Relaxed structures from a DFT study of AlH(N(CH3)3) adsorbed on Cu(111)

They can include metastable forms and reference structures, such as a clean host or a free molecule. Learned potentials proposed many of the starting structures, and made any amorphous part.

A slab (AlC3Cu64H10N), relaxed in rev-vdW-DF2 with the first 32 atoms held:
79
Lattice="10.2041 0 0 -5.102 8.837 0 0 0 25" pbc="T T F"
Cu 1.276 0.736 6
Cu 3.826 0.736 6
Cu 6.378 0.736 6
Cu 8.929 0.736 6
Cu 0 2.946 6
Cu 2.551 2.946 6
Cu 5.102 2.946 6
Cu 7.653 2.946 6
Cu -1.276 5.155 6
Cu 1.275 5.155 6
Cu 3.826 5.155 6
Cu 6.378 5.155 6
Cu -2.551 7.364 6
Cu 0 7.364 6
Cu 2.551 7.364 6
Cu 5.102 7.364 6
Cu 0 0 8.083
Cu 2.551 0 8.083
Cu 5.102 0 8.083
Cu 7.653 0 8.083
Cu -1.276 2.209 8.083
Cu 1.275 2.209 8.083
Cu 3.826 2.209 8.083
Cu 6.378 2.209 8.083
Cu -2.551 4.418 8.083
Cu 0 4.418 8.083
Cu 2.551 4.418 8.083
Cu 5.102 4.418 8.083
Cu -3.827 6.628 8.083
Cu -1.276 6.628 8.083
Cu 1.276 6.628 8.083
Cu 3.826 6.628 8.083
Cu -0.039 1.495 10.15
Cu 2.505 1.5 10.116
Cu 3.778 3.708 10.113
Cu 6.358 3.715 10.123
Cu 2.511 5.914 10.149
Cu -1.314 8.103 10.129
Cu 5.076 1.485 10.162
Cu 7.598 1.487 10.187
Cu -1.305 3.7 10.155
Cu 1.251 3.696 10.17
Cu -2.582 5.909 10.155
Cu -0.031 5.908 10.156
Cu 5.068 5.909 10.158
Cu -3.859 8.121 10.159
Cu 1.234 8.141 10.19
Cu 3.79 8.121 10.157
Cu 3.671 0.688 12.134
Cu 5.066 3.1 12.117
Cu 1.205 0.759 12.228
Cu 8.91 0.761 12.216
Cu -0.031 2.97 12.228
Cu 7.613 2.996 12.217
Cu -1.313 5.176 12.229
Cu 1.239 5.168 12.228
Cu 3.772 5.201 12.227
Cu 6.343 5.207 12.232
Cu -2.616 7.365 12.232
Cu -0.064 7.373 12.219
Cu 2.519 7.367 12.217
Cu 5.057 7.388 12.234
Cu 2.548 2.947 12.263
Cu 6.391 0.732 12.36
Al 4.79 1.657 13.911
H 6.288 0.803 14.101
H 3.13 3.739 15.331
H 2.302 2.18 15.559
H 5.526 3.914 15.695
N 4.405 2.123 15.846
C 3.099 2.829 15.946
H 3.578 0.216 16.245
H 6.459 2.486 16.231
C 5.499 3.012 16.322
H 5.335 0.354 16.548
C 4.369 0.868 16.639
H 2.9 3.088 17
H 5.322 3.292 17.374
H 4.166 1.098 17.699

A slab (AlC3Cu64H10N), relaxed in rev-vdW-DF2 with the first 32 atoms held:
79
Lattice="10.2041 0 0 -5.102 8.837 0 0 0 25" pbc="T T F"
Cu 1.276 0.736 6
Cu 3.826 0.736 6
Cu 6.378 0.736 6
Cu 8.929 0.736 6
Cu 0 2.946 6
Cu 2.551 2.946 6
Cu 5.102 2.946 6
Cu 7.653 2.946 6
Cu -1.276 5.155 6
Cu 1.275 5.155 6
Cu 3.826 5.155 6
Cu 6.378 5.155 6
Cu -2.551 7.364 6
Cu 0 7.364 6
Cu 2.551 7.364 6
Cu 5.102 7.364 6
Cu 0 0 8.083
Cu 2.551 0 8.083
Cu 5.102 0 8.083
Cu 7.653 0 8.083
Cu -1.276 2.209 8.083
Cu 1.275 2.209 8.083
Cu 3.826 2.209 8.083
Cu 6.378 2.209 8.083
Cu -2.551 4.418 8.083
Cu 0 4.418 8.083
Cu 2.551 4.418 8.083
Cu 5.102 4.418 8.083
Cu -3.827 6.628 8.083
Cu -1.276 6.628 8.083
Cu 1.276 6.628 8.083
Cu 3.826 6.628 8.083
Cu -0.026 1.494 10.14
Cu 2.517 1.487 10.137
Cu 7.62 1.494 10.149
Cu 1.239 3.702 10.139
Cu 3.792 3.703 10.149
Cu 5.071 5.91 10.148
Cu 5.062 1.49 10.161
Cu -1.298 3.694 10.159
Cu 6.346 3.704 10.152
Cu -2.583 5.911 10.161
Cu -0.034 5.907 10.162
Cu 2.515 5.907 10.159
Cu -3.862 8.128 10.16
Cu -1.313 8.119 10.163
Cu 1.241 8.117 10.155
Cu 3.796 8.116 10.15
Cu 3.777 0.759 12.247
Cu 6.334 0.756 12.215
Cu 8.889 0.757 12.185
Cu 2.52 2.975 12.184
Cu 5.068 2.969 12.216
Cu 7.614 2.969 12.217
Cu -1.317 5.175 12.234
Cu 1.232 5.171 12.242
Cu 3.791 5.182 12.22
Cu 6.338 5.177 12.227
Cu -2.593 7.384 12.235
Cu -0.04 7.386 12.226
Cu 2.508 7.383 12.219
Cu 5.061 7.38 12.218
Cu 1.239 0.743 12.253
Cu -0.043 2.976 12.264
Al 1.244 2.205 14.223
H 8.337 1.441 14.789
H 4.12 8.729 14.781
H 2.273 2.8 15.312
C 8.973 0.774 15.388
N 0.011 1.482 15.775
H -3.977 8.527 15.942
H -0.972 3.343 15.988
H 8.425 0.456 16.292
C 0.865 0.559 16.564
C -0.346 2.67 16.59
H 1.783 1.079 16.864
H 0.57 3.195 16.89
H 0.32 0.214 17.459
H -0.908 2.357 17.487

A slab (AlC3Cu64H10N), relaxed in rev-vdW-DF2 with the first 32 atoms held:
79
Lattice="10.2041 0 0 -5.102 8.837 0 0 0 25" pbc="T T F"
Cu 1.276 0.736 6
Cu 3.826 0.736 6
Cu 6.378 0.736 6
Cu 8.929 0.736 6
Cu 0 2.946 6
Cu 2.551 2.946 6
Cu 5.102 2.946 6
Cu 7.653 2.946 6
Cu -1.276 5.155 6
Cu 1.275 5.155 6
Cu 3.826 5.155 6
Cu 6.378 5.155 6
Cu -2.551 7.364 6
Cu 0 7.364 6
Cu 2.551 7.364 6
Cu 5.102 7.364 6
Cu 0 0 8.083
Cu 2.551 0 8.083
Cu 5.102 0 8.083
Cu 7.653 0 8.083
Cu -1.276 2.209 8.083
Cu 1.275 2.209 8.083
Cu 3.826 2.209 8.083
Cu 6.378 2.209 8.083
Cu -2.551 4.418 8.083
Cu 0 4.418 8.083
Cu 2.551 4.418 8.083
Cu 5.102 4.418 8.083
Cu -3.827 6.628 8.083
Cu -1.276 6.628 8.083
Cu 1.276 6.628 8.083
Cu 3.826 6.628 8.083
Cu 5.076 1.474 10.145
Cu 7.618 1.497 10.14
Cu 3.787 3.706 10.131
Cu 6.349 3.692 10.146
Cu -2.564 5.927 10.122
Cu -0.032 5.912 10.15
Cu 2.511 5.915 10.137
Cu 5.065 5.908 10.133
Cu -0.044 1.491 10.171
Cu 2.515 1.496 10.164
Cu -1.325 3.694 10.181
Cu 1.243 3.701 10.161
Cu -3.864 8.115 10.173
Cu -1.309 8.123 10.152
Cu 1.245 8.13 10.166
Cu 3.794 8.122 10.179
Cu 6.429 5.231 12.14
Cu 3.779 0.747 12.227
Cu 1.227 0.759 12.233
Cu 5.02 2.916 12.158
Cu -0.031 2.978 12.227
Cu -1.297 5.185 12.227
Cu 1.21 5.183 12.232
Cu 3.712 5.204 12.201
Cu -2.576 7.409 12.234
Cu -0.045 7.392 12.225
Cu 2.494 7.378 12.222
Cu 6.337 0.751 12.273
Cu 8.883 0.763 12.27
Cu 2.504 2.969 12.261
Cu 7.581 2.982 12.326
Cu 5.063 7.368 12.271
H 7.618 1.478 13.22
Al 5.14 4.49 13.914
H 5.759 1.934 15.385
H 7.58 3.522 15.4
H 4.119 2.435 15.868
N 5.565 3.991 15.865
H -2.902 5.213 15.887
C 5.189 2.567 16.078
C 7.024 4.17 16.092
H 3.714 4.746 16.565
H 5.06 5.921 16.578
C 4.786 4.874 16.766
H 5.407 2.279 17.121
H 7.272 3.911 17.135
H 4.997 4.621 17.819

A slab (AlC3Cu64H10N), relaxed in rev-vdW-DF2 with the first 32 atoms held:
79
Lattice="10.2041 0 0 -5.102 8.837 0 0 0 25" pbc="T T F"
Cu 1.276 0.736 6
Cu 3.826 0.736 6
Cu 6.378 0.736 6
Cu 8.929 0.736 6
Cu 0 2.946 6
Cu 2.551 2.946 6
Cu 5.102 2.946 6
Cu 7.653 2.946 6
Cu -1.276 5.155 6
Cu 1.275 5.155 6
Cu 3.826 5.155 6
Cu 6.378 5.155 6
Cu -2.551 7.364 6
Cu 0 7.364 6
Cu 2.551 7.364 6
Cu 5.102 7.364 6
Cu 0 0 8.083
Cu 2.551 0 8.083
Cu 5.102 0 8.083
Cu 7.653 0 8.083
Cu -1.276 2.209 8.083
Cu 1.275 2.209 8.083
Cu 3.826 2.209 8.083
Cu 6.378 2.209 8.083
Cu -2.551 4.418 8.083
Cu 0 4.418 8.083
Cu 2.551 4.418 8.083
Cu 5.102 4.418 8.083
Cu -3.827 6.628 8.083
Cu -1.276 6.628 8.083
Cu 1.276 6.628 8.083
Cu 3.826 6.628 8.083
Cu -0.029 5.906 10.139
Cu 2.513 5.915 10.134
Cu -1.307 8.12 10.149
Cu 1.248 8.121 10.136
Cu -0.037 1.493 10.155
Cu 2.514 1.493 10.154
Cu 5.073 1.487 10.159
Cu 7.621 1.491 10.163
Cu -1.307 3.699 10.16
Cu 1.239 3.707 10.156
Cu 3.79 3.699 10.152
Cu 6.347 3.699 10.156
Cu -2.578 5.91 10.156
Cu 5.067 5.913 10.151
Cu -3.862 8.124 10.15
Cu 3.783 8.12 10.159
Cu 1.233 0.761 12.229
Cu 3.782 0.763 12.216
Cu 6.342 0.754 12.243
Cu 8.892 0.761 12.238
Cu -0.04 2.964 12.236
Cu 2.51 2.966 12.223
Cu 5.065 2.966 12.215
Cu 7.615 2.968 12.231
Cu -1.307 5.176 12.233
Cu 1.236 5.162 12.241
Cu 3.783 5.176 12.191
Cu 6.344 5.177 12.209
Cu -2.596 7.389 12.212
Cu -0.046 7.395 12.191
Cu 5.063 7.392 12.21
Cu 2.515 7.4 12.251
Al 1.274 6.617 14.217
H 3.922 4.786 14.649
H 4.444 6.464 14.959
H 0.165 7.051 15.304
C 3.937 5.594 15.396
H 1.849 3.968 15.558
N 2.549 5.956 15.766
C 1.866 4.759 16.321
H 4.486 5.25 16.29
H 3.079 7.919 16.349
H 0.836 5.023 16.596
C 2.592 7.035 16.783
H 1.57 7.296 17.082
H 2.406 4.397 17.213
H 3.169 6.699 17.662

A slab (AlC3Cu64H10N), relaxed in rev-vdW-DF2 with the first 32 atoms held:
79
Lattice="10.2041 0 0 -5.102 8.837 0 0 0 25" pbc="T T F"
Cu 1.276 0.736 6
Cu 3.826 0.736 6
Cu 6.378 0.736 6
Cu 8.929 0.736 6
Cu 0 2.946 6
Cu 2.551 2.946 6
Cu 5.102 2.946 6
Cu 7.653 2.946 6
Cu -1.276 5.155 6
Cu 1.275 5.155 6
Cu 3.826 5.155 6
Cu 6.378 5.155 6
Cu -2.551 7.364 6
Cu 0 7.364 6
Cu 2.551 7.364 6
Cu 5.102 7.364 6
Cu 0 0 8.083
Cu 2.551 0 8.083
Cu 5.102 0 8.083
Cu 7.653 0 8.083
Cu -1.276 2.209 8.083
Cu 1.275 2.209 8.083
Cu 3.826 2.209 8.083
Cu 6.378 2.209 8.083
Cu -2.551 4.418 8.083
Cu 0 4.418 8.083
Cu 2.551 4.418 8.083
Cu 5.102 4.418 8.083
Cu -3.827 6.628 8.083
Cu -1.276 6.628 8.083
Cu 1.276 6.628 8.083
Cu 3.826 6.628 8.083
Cu -1.311 3.698 10.15
Cu -2.588 5.896 10.12
Cu 5.068 5.892 10.125
Cu -1.3 8.127 10.128
Cu 3.783 8.127 10.126
Cu -0.021 1.482 10.188
Cu 2.505 1.485 10.186
Cu 5.068 1.5 10.152
Cu 7.619 1.499 10.156
Cu 1.243 3.702 10.158
Cu 3.791 3.696 10.152
Cu 6.341 3.716 10.17
Cu -0.038 5.915 10.159
Cu 2.521 5.916 10.163
Cu -3.862 8.134 10.164
Cu 1.241 8.128 10.158
Cu -2.487 7.335 12.135
Cu 4.943 7.327 12.137
Cu 3.811 0.758 12.222
Cu 6.334 0.772 12.232
Cu 8.864 0.753 12.226
Cu -0.057 2.999 12.217
Cu 2.52 2.998 12.22
Cu 5.067 2.982 12.229
Cu 7.603 2.983 12.228
Cu -1.308 5.163 12.233
Cu 1.23 5.182 12.233
Cu 3.767 5.158 12.227
Cu -0.02 7.389 12.233
Cu 2.479 7.389 12.235
Cu 1.238 0.84 12.343
Cu 6.333 5.218 12.264
Al -3.884 7.858 13.917
H 1.267 0.755 14.069
H -3.064 5.401 15.451
H 5.366 5.501 15.543
N -3.824 7.337 15.873
H -1.707 7.375 15.892
C 6.302 5.855 15.996
H 4.293 7.617 16.099
H 2.611 0.082 16.334
C -2.542 7.828 16.444
H 0.187 0.221 16.455
C 5.225 7.968 16.564
H 6.341 5.571 17.061
H -2.477 7.555 17.51
H 5.232 7.696 17.633
